Relaxed structures from a DFT study of interstitial N at the 30° Shockley partial in Si (Fd-3m)

They can include metastable forms and reference structures, such as a clean host or a free molecule. Learned potentials proposed many of the starting structures, and made any amorphous part.

The defect in the dipole's cell (NSi576, net moment 1 μB), relaxed in r2SCAN:
577
Lattice="20.5541 -18.8822 0.9265 19.5229 18.8822 -0.7957 0 0 15.3992" pbc="T T T"
Si 11.992 9.064 -0.35
Si 27.57 9.819 -0.259
Si 14.216 9.897 -0.253
Si 14.222 12.298 -0.28
Si 16.497 5.901 -0.167
Si 25.385 6.667 -0.173
Si 25.365 9.016 -0.181
Si 21.019 2.742 -0.053
Si 16.549 3.542 -0.095
Si 23.228 3.528 -0.075
Si 23.175 5.881 -0.127
Si 18.725 6.674 -0.131
Si 18.706 9.031 -0.146
Si 20.931 9.809 -0.136
Si 20.942 12.165 -0.105
Si 23.163 12.949 -0.128
Si 16.497 12.974 -0.124
Si 23.2 15.306 -0.059
Si 16.624 15.323 0.016
Si 18.849 16.117 0.015
Si 12.381 -0.408 0.138
Si 14.551 0.394 0.062
Si 21.118 0.387 0.053
Si 25.754 -2.751 0.231
Si 12.422 -2.777 0.266
Si 10.289 -6.037 0.441
Si 10.285 -3.728 0.44
Si 30.355 -3.43 0.418
Si 30.325 -5.819 0.477
Si 8.05 -6.731 0.56
Si 5.884 -2.773 0.676
Si 32.61 -2.666 0.932
Si 5.96 -0.392 0.855
Si 3.797 0.411 0.951
Si 39.583 -0.398 1.095
Si 37.404 0.425 1.168
Si 4.07 2.767 1.169
Si 6.337 3.534 1.244
Si 6.38 5.899 1.315
Si 32.839 -0.336 1.362
Si 33.119 3.633 1.481
Si 33.134 5.965 1.508
Si 8.629 6.656 1.508
Si 28.704 6.709 1.617
Si 28.69 9.048 1.638
Si 10.877 9.855 1.556
Si 9.191 -0.624 1.72
Si 10.952 2.701 1.674
Si 30.91 2.89 1.677
Si 13.135 5.895 1.661
Si 26.507 5.892 1.741
Si 15.36 6.7 1.73
Si 15.343 9.073 1.691
Si 17.679 2.747 1.85
Si 24.352 2.743 1.849
Si 13.174 3.528 1.75
Si 26.552 3.538 1.79
Si 19.843 5.884 1.802
Si 22.062 6.664 1.798
Si 22.04 9.017 1.785
Si 17.587 9.819 1.773
Si 24.257 9.798 1.753
Si 24.258 12.147 1.778
Si 17.604 12.176 1.803
Si 19.839 12.955 1.829
Si 28.841 -0.369 1.945
Si 24.478 0.389 1.931
Si 19.897 3.529 1.86
Si 19.918 15.31 1.925
Si 22.136 16.107 1.9
Si 15.595 -0.397 2.035
Si 22.271 -0.399 1.969
Si 11.25 0.373 2.034
Si 17.8 0.394 1.994
Si 17.984 -16.093 2.128
Si 20.207 -15.308 2.096
Si 20.173 -3.533 2.105
Si 15.72 -2.752 2.123
Si 22.39 -2.752 2.104
Si 20.248 -12.952 2.161
Si 22.476 -12.172 2.171
Si 15.826 -12.15 2.222
Si 15.822 -9.803 2.24
Si 22.488 -9.813 2.195
Si 18.037 -9.022 2.197
Si 24.72 -9.035 2.235
Si 18.012 -6.67 2.18
Si 24.707 -6.674 2.209
Si 13.568 -5.906 2.246
Si 20.228 -5.887 2.164
Si 13.524 -3.553 2.192
Si 26.904 -3.522 2.195
Si 26.938 -5.885 2.279
Si 9.174 -2.884 2.332
Si 29.132 -2.698 2.269
Si 30.893 0.636 2.297
Si 29.203 -9.843 2.386
Si 11.388 -9.069 2.359
Si 11.375 -6.73 2.377
Si 31.454 -6.644 2.434
Si 6.947 -5.96 2.505
Si 33.704 -5.886 2.626
Si 6.966 -3.62 2.552
Si 7.263 0.365 2.703
Si 33.766 -3.53 2.779
Si 36.033 -2.759 2.845
Si 2.734 -0.405 2.874
Si 0.548 0.405 2.937
Si 36.303 -0.405 3.067
Si 34.14 0.4 3.198
Si 7.481 2.707 3.151
Si 34.208 2.779 3.35
Si 9.75 3.437 3.531
Si 9.754 5.829 3.466
Si 32.027 6.724 3.45
Si 11.992 9.035 3.509
Si 29.792 3.723 3.567
Si 29.787 6.03 3.561
Si 11.988 6.655 3.562
Si 14.232 9.818 3.625
Si 27.585 9.803 3.593
Si 14.255 12.185 3.636
Si 14.317 2.742 3.717
Si 27.655 2.77 3.72
Si 16.542 3.534 3.749
Si 16.492 5.893 3.671
Si 23.183 5.882 3.721
Si 18.72 6.669 3.718
Si 25.395 6.671 3.674
Si 18.706 9.026 3.7
Si 25.37 9.021 3.668
Si 20.932 9.806 3.712
Si 20.948 12.163 3.741
Si 23.172 12.948 3.72
Si 16.498 12.957 3.734
Si 27.696 0.403 3.839
Si 21.025 2.745 3.794
Si 23.235 3.528 3.771
Si 16.561 15.316 3.839
Si 23.231 15.306 3.793
Si 18.953 -0.39 3.912
Si 25.523 -0.397 3.905
Si 14.439 0.391 3.942
Si 21.158 0.392 3.891
Si 18.801 16.108 3.854
Si 21.287 -16.11 4.013
Si 23.527 -15.318 4.03
Si 16.841 -3.536 4.047
Si 23.519 -3.54 4.05
Si 19.046 -2.745 4.016
Si 12.227 -0.427 4.044
Si 16.891 -15.302 4.073
Si 23.58 -12.959 4.099
Si 16.921 -12.949 4.129
Si 19.141 -12.167 4.095
Si 19.145 -9.811 4.118
Si 21.368 -9.03 4.116
Si 21.345 -6.674 4.097
Si 16.898 -5.889 4.105
Si 23.57 -5.896 4.118
Si 12.416 -2.774 4.123
Si 25.739 -2.745 4.082
Si 25.821 -12.185 4.157
Si 25.843 -9.817 4.174
Si 14.712 -9.026 4.174
Si 14.69 -6.678 4.16
Si 28.089 -6.657 4.229
Si 12.507 -9.83 4.26
Si 28.083 -9.036 4.283
Si 10.246 -5.919 4.3
Si 30.328 -5.836 4.321
Si 10.227 -3.557 4.304
Si 30.343 -3.448 4.26
Si 8.049 -6.731 4.413
Si 5.931 -2.795 4.523
Si 6.142 -0.432 4.644
Si 32.625 -2.724 4.661
Si 30.936 0.617 4.745
Si 3.936 0.391 4.757
Si 39.503 -0.406 4.975
Si 4.09 2.756 5.01
Si 32.984 -0.401 5.075
Si 37.311 0.399 5.05
Si 6.351 3.52 5.078
Si 6.386 5.888 5.156
Si 33.135 3.614 5.293
Si 33.141 5.95 5.349
Si 30.933 2.867 5.398
Si 8.631 6.646 5.353
Si 10.872 9.84 5.406
Si 10.923 2.68 5.539
Si 13.127 5.87 5.518
Si 28.699 6.717 5.526
Si 15.364 9.004 5.549
Si 28.689 9.054 5.518
Si 13.158 3.503 5.606
Si 26.541 3.548 5.642
Si 26.5 5.899 5.6
Si 15.365 6.649 5.586
Si 22.062 6.663 5.645
Si 22.038 9.015 5.635
Si 17.592 9.802 5.623
Si 24.255 9.793 5.603
Si 24.252 12.142 5.634
Si 28.979 -0.356 5.694
Si 24.343 2.746 5.708
Si 17.681 2.756 5.698
Si 19.899 3.531 5.708
Si 19.843 5.885 5.651
Si 17.616 12.162 5.651
Si 19.846 12.95 5.675
Si 22.131 16.106 5.734
Si 15.631 -0.395 5.841
Si 22.243 -0.399 5.847
Si 17.825 0.401 5.816
Si 24.441 0.393 5.826
Si 19.902 15.307 5.756
Si 22.37 -2.753 5.948
Si 17.96 -16.114 5.979
Si 20.188 -15.317 5.951
Si 20.237 -12.96 6.014
Si 22.466 -12.174 6.023
Si 22.483 -9.814 6.045
Si 18.035 -9.024 6.048
Si 18.007 -6.672 6.032
Si 20.221 -5.89 6.014
Si 13.533 -3.554 6.042
Si 20.159 -3.535 5.952
Si 26.902 -3.514 6.038
Si 15.728 -2.75 5.967
Si 11.09 0.349 5.985
Si 15.826 -12.153 6.068
Si 15.821 -9.805 6.09
Si 24.716 -9.035 6.086
Si 24.705 -6.672 6.056
Si 13.574 -5.907 6.09
Si 26.939 -5.881 6.123
Si 29.139 -2.693 6.101
Si 29.198 -9.854 6.234
Si 11.388 -9.07 6.191
Si 11.379 -6.733 6.182
Si 31.441 -6.66 6.285
Si 9.149 -2.876 6.312
Si 6.94 -5.966 6.362
Si 6.952 -3.628 6.434
Si 33.689 -5.906 6.478
Si 33.729 -3.537 6.572
Si 35.993 -2.768 6.692
Si 2.785 -0.407 6.667
Si 0.592 0.396 6.74
Si 7.097 0.392 6.657
Si 9.146 -0.623 6.965
Si 36.156 -0.406 6.955
Si 7.451 2.722 7.022
Si 33.948 0.407 7.093
Si 34.16 2.771 7.202
Si 9.745 5.827 7.32
Si 32.034 6.704 7.3
Si 9.734 3.441 7.388
Si 29.855 3.53 7.408
Si 29.834 5.893 7.407
Si 11.982 6.646 7.413
Si 11.989 9.023 7.357
Si 27.57 9.817 7.449
Si 14.276 12.118 7.442
Si 16.498 5.898 7.54
Si 25.384 6.668 7.53
Si 25.363 9.016 7.521
Si 14.24 9.771 7.456
Si 27.845 0.422 7.634
Si 14.331 2.742 7.567
Si 21.017 2.743 7.648
Si 27.657 2.765 7.56
Si 16.549 3.54 7.608
Si 23.227 3.53 7.626
Si 23.173 5.882 7.575
Si 18.725 6.671 7.571
Si 18.706 9.028 7.557
Si 20.932 9.806 7.565
Si 20.942 12.163 7.596
Si 16.501 12.941 7.574
Si 23.162 12.947 7.573
Si 23.2 15.304 7.643
Si 25.63 -0.396 7.724
Si 16.557 15.302 7.672
Si 18.802 16.101 7.693
Si 12.381 -0.408 7.839
Si 18.91 -0.393 7.774
Si 14.552 0.394 7.763
Si 21.116 0.389 7.754
Si 21.292 -16.118 7.854
Si 16.861 -15.324 7.923
Si 23.532 -15.326 7.869
Si 23.58 -12.967 7.941
Si 19.128 -12.177 7.946
Si 21.34 -6.678 7.943
Si 16.836 -3.536 7.902
Si 23.496 -3.54 7.885
Si 25.71 -2.75 7.907
Si 19.042 -2.747 7.871
Si 16.907 -12.965 7.979
Si 25.822 -12.197 8.001
Si 19.139 -9.82 7.968
Si 25.837 -9.829 8.02
Si 14.705 -9.035 8.026
Si 21.362 -9.036 7.966
Si 14.679 -6.684 8.014
Si 16.889 -5.891 7.957
Si 23.563 -5.898 7.962
Si 12.424 -2.777 7.968
Si 12.495 -9.829 8.111
Si 28.075 -9.047 8.131
Si 28.071 -6.668 8.076
Si 10.289 -6.036 8.144
Si 10.288 -3.728 8.143
Si 30.301 -3.459 8.1
Si 30.306 -5.848 8.166
Si 8.051 -6.732 8.264
Si 5.884 -2.775 8.377
Si 32.575 -2.726 8.461
Si 5.958 -0.394 8.555
Si 3.794 0.407 8.65
Si 39.553 -0.413 8.783
Si 37.36 0.388 8.842
Si 4.067 2.762 8.868
Si 6.335 3.527 8.943
Si 32.841 -0.418 9.033
Si 6.374 5.891 9.014
Si 33.12 3.573 9.179
Si 33.137 5.92 9.207
Si 8.624 6.643 9.206
Si 28.708 6.699 9.33
Si 28.692 9.042 9.345
Si 10.866 9.833 9.253
Si 9.191 -0.624 9.42
Si 10.952 2.698 9.376
Si 30.912 2.833 9.378
Si 13.135 5.889 9.37
Si 26.507 5.891 9.444
Si 15.351 9.05 9.427
Si 13.174 3.524 9.455
Si 26.551 3.539 9.495
Si 19.842 5.884 9.506
Si 15.364 6.684 9.451
Si 22.06 6.664 9.5
Si 22.039 9.017 9.488
Si 17.588 9.816 9.479
Si 24.255 9.797 9.455
Si 24.257 12.146 9.48
Si 17.606 12.176 9.51
Si 19.838 12.955 9.53
Si 28.827 -0.373 9.64
Si 24.475 0.389 9.633
Si 17.678 2.75 9.556
Si 24.351 2.743 9.551
Si 19.897 3.529 9.563
Si 19.892 15.311 9.61
Si 22.118 16.107 9.59
Si 15.595 -0.396 9.737
Si 22.269 -0.401 9.669
Si 11.249 0.372 9.736
Si 17.8 0.396 9.698
Si 17.963 -16.125 9.818
Si 20.188 -15.325 9.792
Si 20.169 -3.535 9.805
Si 15.723 -2.751 9.826
Si 22.386 -2.754 9.805
Si 20.235 -12.968 9.859
Si 15.819 -12.166 9.92
Si 22.464 -12.185 9.869
Si 15.818 -9.815 9.939
Si 22.475 -9.827 9.893
Si 24.705 -9.051 9.933
Si 18.033 -9.03 9.896
Si 18.009 -6.676 9.879
Si 24.681 -6.69 9.902
Si 13.569 -5.906 9.947
Si 20.225 -5.891 9.863
Si 13.527 -3.552 9.894
Si 26.819 -3.547 9.859
Si 29.01 -2.716 9.895
Si 26.905 -5.908 9.966
Si 9.174 -2.884 10.033
Si 30.913 0.568 10.005
Si 29.191 -9.86 10.083
Si 11.388 -9.07 10.061
Si 11.375 -6.731 10.079
Si 31.431 -6.672 10.121
Si 6.945 -5.959 10.207
Si 33.782 -3.658 10.243
Si 33.712 -5.99 10.26
Si 6.966 -3.619 10.253
Si 7.263 0.367 10.402
Si 36.008 -2.786 10.535
Si 2.723 -0.406 10.569
Si 0.531 0.397 10.625
Si 36.299 -0.432 10.767
Si 34.116 0.289 10.931
Si 7.481 2.709 10.851
Si 34.193 2.7 11.059
Si 32.03 6.706 11.143
Si 9.751 3.44 11.232
Si 9.755 5.833 11.168
Si 11.989 9.05 11.214
Si 29.811 3.675 11.276
Si 29.798 5.992 11.265
Si 11.988 6.665 11.266
Si 27.584 9.805 11.293
Si 14.22 9.858 11.338
Si 14.234 12.242 11.34
Si 14.318 2.743 11.421
Si 27.657 2.761 11.422
Si 16.492 5.896 11.391
Si 23.183 5.881 11.422
Si 18.72 6.671 11.422
Si 25.395 6.67 11.376
Si 18.705 9.029 11.406
Si 25.37 9.021 11.369
Si 20.931 9.81 11.415
Si 20.947 12.167 11.444
Si 16.493 12.967 11.438
Si 23.17 12.951 11.42
Si 27.695 0.395 11.54
Si 21.026 2.743 11.496
Si 16.542 3.536 11.46
Si 23.236 3.527 11.474
Si 16.549 15.325 11.544
Si 23.221 15.309 11.486
Si 18.792 16.113 11.547
Si 18.954 -0.393 11.613
Si 25.522 -0.405 11.604
Si 14.439 0.392 11.645
Si 21.159 0.39 11.592
Si 21.278 -16.118 11.708
Si 23.518 -15.327 11.727
Si 16.845 -3.539 11.75
Si 19.051 -2.748 11.721
Si 12.227 -0.426 11.746
Si 16.87 -15.335 11.766
Si 16.909 -12.974 11.825
Si 23.569 -12.971 11.797
Si 19.13 -12.182 11.793
Si 19.138 -9.823 11.817
Si 21.362 -9.038 11.816
Si 21.34 -6.681 11.797
Si 16.899 -5.892 11.805
Si 23.565 -5.902 11.819
Si 23.513 -3.545 11.753
Si 30.114 -3.532 11.849
Si 12.416 -2.773 11.824
Si 25.732 -2.754 11.784
Si 25.809 -12.201 11.856
Si 25.822 -9.841 11.872
Si 14.711 -9.033 11.873
Si 14.69 -6.683 11.86
Si 28.032 -6.711 11.914
Si 12.508 -9.843 11.956
Si 28.056 -9.073 11.98
Si 10.246 -5.917 11.999
Si 30.246 -5.892 11.99
Si 10.227 -3.555 12.004
Si 32.394 -3.256 12.013
Si 8.048 -6.73 12.113
Si 5.923 -2.791 12.219
Si 6.139 -0.429 12.341
Si 3.932 0.394 12.452
Si 30.99 0.513 12.468
Si 39.506 -0.403 12.676
Si 37.318 0.407 12.744
Si 4.089 2.759 12.708
Si 6.353 3.525 12.777
Si 6.39 5.895 12.856
Si 33.074 -0.443 12.951
Si 33.139 3.596 12.989
Si 33.14 5.937 13.044
Si 30.956 2.796 13.103
Si 8.637 6.663 13.053
Si 10.879 9.896 13.101
N 33.068 -2.186 13.192
Si 10.924 2.686 13.24
Si 13.126 5.881 13.22
Si 28.702 6.71 13.217
Si 28.691 9.049 13.212
Si 13.159 3.511 13.308
Si 26.545 3.541 13.344
Si 26.503 5.893 13.299
Si 15.356 6.683 13.296
Si 22.063 6.664 13.345
Si 22.038 9.017 13.335
Si 15.347 9.052 13.265
Si 17.587 9.816 13.326
Si 24.255 9.796 13.303
Si 24.252 12.144 13.333
Si 28.982 -0.373 13.388
Si 24.347 2.742 13.408
Si 17.683 2.751 13.401
Si 19.9 3.531 13.409
Si 19.845 5.885 13.352
Si 17.61 12.176 13.356
Si 19.843 12.957 13.376
Si 22.13 16.11 13.429
Si 15.631 -0.397 13.541
Si 22.246 -0.403 13.548
Si 17.826 0.397 13.517
Si 24.445 0.387 13.527
Si 19.901 15.315 13.453
Si 20.19 -15.314 13.647
Si 17.964 -16.107 13.673
Si 20.237 -12.958 13.712
Si 22.466 -12.173 13.722
Si 22.482 -9.814 13.745
Si 18.035 -9.027 13.747
Si 18.009 -6.674 13.733
Si 20.225 -5.892 13.716
Si 13.533 -3.556 13.741
Si 20.168 -3.537 13.658
Si 26.913 -3.52 13.742
Si 15.729 -2.752 13.667
Si 22.383 -2.756 13.66
Si 11.09 0.353 13.685
Si 15.826 -12.161 13.764
Si 15.82 -9.811 13.788
Si 24.715 -9.036 13.787
Si 24.705 -6.673 13.759
Si 13.574 -5.909 13.788
Si 26.939 -5.889 13.823
Si 29.153 -2.702 13.805
Si 29.207 -9.832 13.933
Si 11.389 -9.072 13.883
Si 11.379 -6.735 13.878
Si 31.433 -6.585 13.96
Si 9.146 -2.874 14.009
Si 6.939 -5.962 14.059
Si 33.634 -5.646 14.089
Si 6.947 -3.624 14.13
Si 33.823 -3.216 14.417
Si 2.789 -0.402 14.366
Si 0.6 0.405 14.438
Si 7.096 0.397 14.355
Si 36.112 -2.708 14.456
Si 9.145 -0.62 14.663
Si 36.211 -0.35 14.689
Si 7.453 2.729 14.721
Si 34.014 0.505 14.87
Si 34.186 2.845 14.923
Si 9.75 5.844 15.019
Si 32.032 6.711 14.989
Si 9.737 3.453 15.087
Si 29.862 3.527 15.09
Si 29.836 5.891 15.096
Si 11.986 6.676 15.109
Si 27.854 0.41 15.333
Si 14.331 2.743 15.265
Si 27.667 2.757 15.26
Si 25.638 -0.4 15.425
Si 18.913 -0.397 15.473
Si 21.297 -16.109 15.552
Si 16.89 -15.294 15.627
Si 23.536 -15.32 15.568
Si 23.585 -12.96 15.641
Si 19.14 -12.163 15.647
Si 21.35 -6.672 15.647
Si 16.837 -3.537 15.601
Si 23.526 -3.536 15.599
Si 19.044 -2.75 15.571
Si 16.92 -12.943 15.68
Si 25.827 -12.188 15.701
Si 19.147 -9.809 15.669
Si 25.846 -9.819 15.721
Si 14.706 -9.035 15.722
Si 21.369 -9.028 15.668
Si 14.68 -6.685 15.711
Si 16.889 -5.891 15.656
Si 23.575 -5.893 15.669
Si 12.493 -9.824 15.805
Si 28.085 -9.031 15.832
Si 28.088 -6.65 15.78
